Relaxed structures from a DFT study of interstitial S at the 1/2⟨110⟩ edge dislocation in Rh (Fm-3m)

They can include metastable forms and reference structures, such as a clean host or a free molecule. Learned potentials proposed many of the starting structures, and made any amorphous part.

The defect in the perfect supercell (Rh288S), relaxed in PBEsol with the first 44 atoms held:
289
Lattice="21.3903 0 0 10.6951 19.6482 0 0 0 9.2623" pbc="T T T"
Rh 5.348 0 0
Rh 13.369 6.549 0
Rh 16.043 6.549 0
Rh 18.717 6.549 0
Rh 16.043 13.099 0
Rh 4.011 2.183 0.772
Rh 6.685 2.183 0.772
Rh 14.706 8.733 0.772
Rh 17.38 8.733 0.772
Rh 10.695 4.366 1.544
Rh 21.39 4.366 1.544
Rh 16.043 10.916 1.544
Rh 16.043 17.465 1.544
Rh 4.011 0 2.316
Rh 6.685 0 2.316
Rh 14.706 6.549 2.316
Rh 17.38 6.549 2.316
Rh 2.674 2.183 3.087
Rh 5.348 2.183 3.087
Rh 8.021 2.183 3.087
Rh 16.043 8.733 3.087
Rh 16.043 15.282 3.087
Rh 5.348 0 4.631
Rh 13.369 6.549 4.631
Rh 16.043 6.549 4.631
Rh 18.717 6.549 4.631
Rh 16.043 13.099 4.631
Rh 4.011 2.183 5.403
Rh 6.685 2.183 5.403
Rh 14.706 8.733 5.403
Rh 17.38 8.733 5.403
Rh 10.695 4.366 6.175
Rh 21.39 4.366 6.175
Rh 16.043 10.916 6.175
Rh 16.043 17.465 6.175
Rh 4.011 0 6.947
Rh 6.685 0 6.947
Rh 14.706 6.549 6.947
Rh 17.38 6.549 6.947
Rh 2.674 2.183 7.719
Rh 5.348 2.183 7.719
Rh 8.021 2.183 7.719
Rh 16.043 8.733 7.719
Rh 16.043 15.282 7.719
Rh 2.677 0.002 0
Rh 8.018 0.002 0
Rh 5.348 6.534 0.005
Rh 8.026 6.536 0.003
Rh 10.701 6.541 -0.001
Rh 21.386 6.541 -0.001
Rh 24.059 6.536 0.002
Rh 18.706 13.097 -0.001
Rh 25.233 15.42 0.683
Rh 28.245 15.42 0.68
Rh 1.338 2.183 0.771
Rh 9.357 2.183 0.772
Rh 12.028 2.19 0.77
Rh 14.704 2.194 0.767
Rh 17.381 2.195 0.767
Rh 20.057 2.19 0.77
Rh 6.691 8.705 0.773
Rh 9.372 8.713 0.772
Rh 12.039 8.726 0.771
Rh 20.048 8.727 0.771
Rh 22.715 8.715 0.772
Rh 25.395 8.705 0.772
Rh 9.42 15.279 0.776
Rh 12.055 15.285 0.769
Rh 14.713 15.283 0.772
Rh 17.374 15.283 0.771
Rh 20.031 15.285 0.77
Rh 22.666 15.282 0.777
Rh 2.673 4.361 1.546
Rh 5.348 4.36 1.548
Rh 8.023 4.361 1.547
Rh 13.368 4.37 1.541
Rh 16.043 4.372 1.54
Rh 18.718 4.37 1.541
Rh 8.053 10.865 1.528
Rh 10.716 10.903 1.543
Rh 13.377 10.913 1.543
Rh 18.709 10.912 1.543
Rh 21.372 10.905 1.542
Rh 24.037 10.866 1.527
Rh 26.739 10.852 1.546
S 26.739 14.189 1.542
Rh 10.714 17.474 1.544
Rh 13.377 17.468 1.544
Rh 18.709 17.467 1.544
Rh 21.371 17.476 1.544
Rh 26.738 17.527 1.541
Rh 24.033 17.514 1.559
Rh 29.44 17.514 1.56
Rh 1.343 0.005 2.317
Rh 9.352 0.005 2.316
Rh 12.019 0.018 2.316
Rh 14.7 0.025 2.314
Rh 17.386 0.026 2.315
Rh 20.066 0.017 2.315
Rh 4.01 6.537 2.32
Rh 6.687 6.537 2.32
Rh 9.363 6.541 2.317
Rh 12.034 6.548 2.316
Rh 20.052 6.549 2.316
Rh 22.724 6.542 2.318
Rh 9.42 13.098 2.31
Rh 12.056 13.095 2.317
Rh 14.713 13.098 2.316
Rh 17.373 13.098 2.315
Rh 20.031 13.095 2.318
Rh 22.668 13.1 2.311
Rh 25.232 12.96 2.406
Rh 28.244 12.959 2.403
Rh 10.69 2.19 3.088
Rh 13.365 2.196 3.085
Rh 16.043 2.197 3.083
Rh 18.721 2.195 3.085
Rh 21.395 2.191 3.088
Rh 5.348 8.706 3.095
Rh 8.031 8.711 3.092
Rh 10.702 8.726 3.089
Rh 13.373 8.73 3.087
Rh 18.714 8.73 3.087
Rh 21.385 8.727 3.089
Rh 24.057 8.712 3.092
Rh 10.724 15.287 3.088
Rh 13.381 15.283 3.088
Rh 18.704 15.283 3.088
Rh 21.361 15.286 3.089
Rh 24.011 15.303 3.107
Rh 29.464 15.299 3.106
Rh 26.736 15.424 3.268
Rh 4.011 4.361 3.863
Rh 6.685 4.361 3.864
Rh 9.357 4.366 3.862
Rh 12.031 4.369 3.858
Rh 14.705 4.373 3.855
Rh 17.381 4.373 3.855
Rh 20.055 4.37 3.858
Rh 22.728 4.366 3.862
Rh 6.684 10.865 3.887
Rh 9.371 10.906 3.86
Rh 12.041 10.911 3.86
Rh 14.709 10.914 3.859
Rh 17.378 10.914 3.859
Rh 20.046 10.911 3.86
Rh 22.716 10.906 3.859
Rh 25.404 10.866 3.886
Rh 12.042 17.47 3.861
Rh 14.709 17.466 3.86
Rh 17.376 17.466 3.86
Rh 20.043 17.47 3.861
Rh 22.707 17.481 3.863
Rh 25.369 17.515 3.866
Rh 28.106 17.515 3.864
Rh 30.769 17.479 3.863
Rh 0.008 0.009 4.632
Rh 2.677 0.002 4.632
Rh 8.018 0.002 4.632
Rh 10.687 0.009 4.632
Rh 13.36 0.021 4.632
Rh 16.043 0.025 4.63
Rh 18.726 0.021 4.633
Rh 5.348 6.536 4.638
Rh 8.024 6.54 4.636
Rh 10.698 6.546 4.632
Rh 21.388 6.546 4.632
Rh 24.062 6.54 4.636
Rh 10.719 13.094 4.633
Rh 13.379 13.098 4.631
Rh 18.707 13.098 4.631
Rh 21.367 13.095 4.634
Rh 8.059 13.096 4.664
Rh 24.028 13.097 4.663
Rh 26.739 13.076 4.664
Rh 1.34 2.185 5.404
Rh 9.356 2.185 5.404
Rh 12.027 2.192 5.402
Rh 14.704 2.198 5.397
Rh 17.383 2.198 5.397
Rh 20.059 2.193 5.403
Rh 6.689 8.711 5.411
Rh 9.367 8.721 5.404
Rh 12.037 8.728 5.403
Rh 20.049 8.729 5.403
Rh 22.72 8.722 5.404
Rh 25.397 8.712 5.412
Rh 9.387 15.287 5.403
Rh 12.046 15.284 5.402
Rh 14.709 15.282 5.404
Rh 17.376 15.282 5.403
Rh 20.04 15.284 5.403
Rh 22.698 15.29 5.404
Rh 25.363 15.286 5.428
Rh 28.11 15.283 5.426
Rh 2.673 4.361 6.178
Rh 5.348 4.359 6.179
Rh 8.022 4.361 6.178
Rh 13.369 4.37 6.172
Rh 16.043 4.373 6.171
Rh 18.717 4.37 6.172
Rh 8.039 10.894 6.176
Rh 10.708 10.908 6.173
Rh 13.375 10.913 6.174
Rh 18.712 10.913 6.174
Rh 21.38 10.908 6.173
Rh 24.049 10.896 6.176
Rh 26.738 10.896 6.187
Rh 10.706 17.471 6.176
Rh 13.375 17.467 6.176
Rh 18.711 17.467 6.175
Rh 21.379 17.472 6.176
Rh 24.047 17.485 6.173
Rh 26.738 17.483 6.162
Rh 29.428 17.483 6.173
Rh 1.341 0.003 6.947
Rh 9.354 0.003 6.947
Rh 12.024 0.01 6.945
Rh 14.702 0.019 6.938
Rh 17.384 0.019 6.937
Rh 20.061 0.009 6.946
Rh 9.364 6.539 6.947
Rh 12.035 6.547 6.946
Rh 20.051 6.547 6.946
Rh 22.722 6.539 6.947
Rh 9.388 13.089 6.945
Rh 12.046 13.096 6.947
Rh 14.71 13.098 6.947
Rh 17.376 13.098 6.946
Rh 20.04 13.096 6.947
Rh 22.7 13.091 6.945
Rh 25.366 13.095 6.921
Rh 28.113 13.094 6.92
Rh 4.008 6.533 6.952
Rh 6.687 6.533 6.953
Rh 10.693 2.186 7.718
Rh 13.367 2.191 7.714
Rh 16.043 2.195 7.712
Rh 18.718 2.192 7.714
Rh 21.393 2.185 7.718
Rh 5.348 8.706 7.719
Rh 8.032 8.71 7.717
Rh 10.704 8.722 7.717
Rh 13.373 8.73 7.718
Rh 18.713 8.73 7.718
Rh 21.383 8.723 7.717
Rh 24.055 8.71 7.716
Rh 10.719 15.284 7.716
Rh 13.379 15.283 7.718
Rh 18.707 15.283 7.718
Rh 21.367 15.285 7.716
Rh 24.028 15.283 7.685
Rh 26.738 15.302 7.685
Rh 29.449 15.281 7.685
Rh 4.01 4.358 8.495
Rh 6.685 4.358 8.495
Rh 9.36 4.362 8.492
Rh 12.033 4.365 8.488
Rh 14.706 4.371 8.486
Rh 17.38 4.37 8.487
Rh 20.052 4.365 8.488
Rh 22.726 4.362 8.491
Rh 6.717 10.863 8.484
Rh 9.38 10.898 8.487
Rh 12.043 10.91 8.489
Rh 14.71 10.914 8.49
Rh 17.377 10.914 8.489
Rh 20.044 10.91 8.488
Rh 22.707 10.9 8.486
Rh 25.369 10.863 8.484
Rh 12.04 17.469 8.49
Rh 14.709 17.466 8.49
Rh 17.377 17.466 8.491
Rh 20.045 17.469 8.49
Rh 22.715 17.474 8.49
Rh 25.402 17.514 8.462
Rh 28.073 17.514 8.463
Rh 30.76 17.473 8.49
Rh 26.74 12.953 9.079
Rh 8.075 13.077 9.242
Rh 24.013 13.081 9.242
Rh 0.006 0.004 9.261
Rh 10.689 0.005 9.26
Rh 13.36 0.019 9.257
Rh 16.043 0.025 9.255
Rh 18.725 0.019 9.257
Rh 10.725 13.093 9.26
Rh 13.382 13.097 9.261
Rh 21.362 13.092 9.261
